Relaxed point defects in CaPbS2 (I41/amd)

Each is one defect in a periodic cell, named by the atoms that it adds and removes. Nearby atoms may have rearranged, and its site needn't be the most stable one. Unless it was free, the lattice is the bulk crystal's, which may come from another functional.

One S vacancy (Ca16Pb16S31), relaxed in r2SCAN+rVV10:
63
Lattice="-11.6441 0 0 0 -11.6441 0 17.4661 17.4661 11.6462" pbc="T T T"
Pb -8.725 -8.741 0.006
Pb -2.919 -8.741 0.006
Ca -5.822 -5.822 0.014
Pb -8.725 -2.903 0.006
Pb -2.919 -2.903 0.006
Ca -5.822 0 0.021
S 0 -8.779 0.144
S -5.822 -8.739 0.101
S -5.822 -2.905 0.101
S 0 -2.865 0.144
S -5.822 -5.822 2.842
S 0 -5.822 2.821
S -5.822 0 2.839
Pb -2.931 -5.822 2.913
Pb 2.931 -5.822 2.913
Ca 0 -3.044 2.938
Ca -5.822 -2.884 2.92
Ca -5.822 2.884 2.92
Ca 0 3.044 2.938
S -2.896 -2.915 3.006
S 2.896 -2.915 3.006
Pb -2.774 0 2.96
Pb 2.774 0 2.96
S -2.896 2.915 3.006
S 2.896 2.915 3.006
Pb 0 0 5.46
S 0 -2.908 5.731
S 0 2.908 5.731
S 5.822 -2.91 5.752
Pb 5.822 0 5.78
Ca 2.904 2.91 5.827
S 5.822 2.91 5.752
Ca 8.74 2.91 5.827
Pb 5.822 5.822 5.823
Ca 2.904 8.734 5.827
Ca 8.74 8.734 5.827
S 2.894 0 5.875
S 8.75 0 5.875
Pb 0 5.822 5.885
S 2.911 5.822 5.914
S 8.733 5.822 5.914
S 2.913 2.906 8.648
S 8.731 2.906 8.648
S 2.913 8.738 8.648
S 8.731 8.738 8.648
Pb 5.822 2.896 8.725
Pb 11.644 2.859 8.723
Ca 2.898 5.822 8.738
Ca 8.746 5.822 8.738
Pb 5.822 8.748 8.725
Pb 11.644 8.785 8.723
Ca 2.875 11.644 8.725
Ca 8.769 11.644 8.725
S 5.822 5.822 8.813
S 11.644 5.822 8.835
S 5.822 11.644 8.827
S 11.644 11.644 8.884
Ca 5.822 5.822 11.569
S 8.71 5.822 11.555
S 14.579 5.822 11.555
Ca 5.822 11.644 11.634
S 8.719 11.644 11.567
S 14.569 11.644 11.567
